Relaxed crystal structures

Ba12Fe14O33 (I-4), relaxed in r2SCAN+U:
{"group": "I-4", "cell": {"a": 13.141, "c": 13.044}, "sites": [["Ba", "4e", 0, 0, 0.1798], ["Ba", "4f", 0, 0.5, 0.9786], ["Ba", "8g", 0.1401, 0.7616, 0.8795], ["Ba", "8g", 0.2383, 0.8966, 0.6141], ["Fe", "2b", 0, 0, 0.5], ["Fe", "2c", 0, 0.5, 0.25], ["Fe", "8g", 0.8723, 0.7472, 0.8776], ["Fe", "8g", 0.01, 0.764, 0.6458], ["Fe", "8g", 0.9802, 0.2718, 0.1133], ["O", "2a", 0, 0, 0], ["O", "8g", 0.9271, 0.6796, 0.5707], ["O", "8g", 0.0617, 0.1975, 0.1985], ["O", "8g", 0.1433, 0.7132, 0.6703], ["O", "8g", 0.8477, 0.2214, 0.0841], ["O", "8g", 0.0354, 0.8868, 0.5783], ["O", "8g", 0.9461, 0.4044, 0.1584], ["O", "8g", 0.9643, 0.794, 0.7794], ["O", "8g", 0.0416, 0.2969, 0.9836]]}

BaFe4O7 (C2/c), relaxed in r2SCAN+U:
{"group": "C2/c", "cell": {"a": 13.863, "b": 9.548, "c": 5.868, "beta": 104.76}, "sites": [["Ba", "4e", 0, 0.8079, 0.25], ["Fe", "8f", 0.1693, 0.0884, 0.2911], ["Fe", "8f", 0.1225, 0.4398, 0.2801], ["O", "4e", 0, 0.5219, 0.25], ["O", "8f", 0.1179, 0.0335, 0.5413], ["O", "8f", 0.1224, 0.2602, 0.1713], ["O", "8f", 0.1888, 0.4384, 0.6061]]}

BaFe2O4 (R-3m), relaxed in r2SCAN+U:
{"group": "R-3m", "cell": {"a": 5.87, "c": 43.688}, "sites": [["Ba", "6c", 0, 0, 0.4071], ["Ba", "6c", 0, 0, 0.1919], ["Fe", "9e", 0.5, 0, 0], ["Fe", "6c", 0, 0, 0.0388], ["Fe", "6c", 0, 0, 0.1223], ["Fe", "3b", 0, 0, 0.5], ["O", "18h", 0.175, 0.825, 0.027], ["O", "6c", 0, 0, 0.3094], ["O", "6c", 0, 0, 0.081], ["O", "18h", 0.1689, 0.8311, 0.1395]]}

Fe2O3 (P4122), relaxed in r2SCAN+U:
{"group": "P4_122", "cell": {"a": 5.934, "c": 24.831}, "sites": [["Fe", "4b", 0.5, 0.2686, 0], ["Fe", "8d", 0.224, 0.0184, 0.0784], ["Fe", "8d", 0.2242, 0.5128, 0.0798], ["Fe", "8d", 0.7289, 0.7656, 0.0422], ["Fe", "4c", 0.7386, 0.7386, 0.375], ["O", "8d", 0.7305, 0.0176, 0.9981], ["O", "8d", 0.7306, 0.5147, 0.9978], ["O", "8d", -0.0006, 0.7651, 0.0846], ["O", "8d", 0.4658, 0.7649, 0.0871], ["O", "8d", 0.0094, 0.2646, 0.0881], ["O", "8d", 0.4722, 0.265, 0.0815]]}

Fe2O3 (Imma), relaxed in r2SCAN+U:
{"group": "Imma", "cell": {"a": 5.907, "b": 18.008, "c": 8.366}, "sites": [["Fe", "8h", 0, 0.081, 0.1238], ["Fe", "4e", 0, 0.25, 0.8788], ["Fe", "4b", 0, 0, 0.5], ["Fe", "8h", 0, 0.1722, 0.4705], ["Fe", "8g", 0.25, 0.088, 0.75], ["O", "8h", 0, -0.0075, 0.2565], ["O", "8h", 0, 0.1561, 0.2575], ["O", "8h", 0, 0.1608, 0.7509], ["O", "16j", 0.266, 0.0817, -0.0096], ["O", "8i", 0.2735, 0.25, -0.013]]}
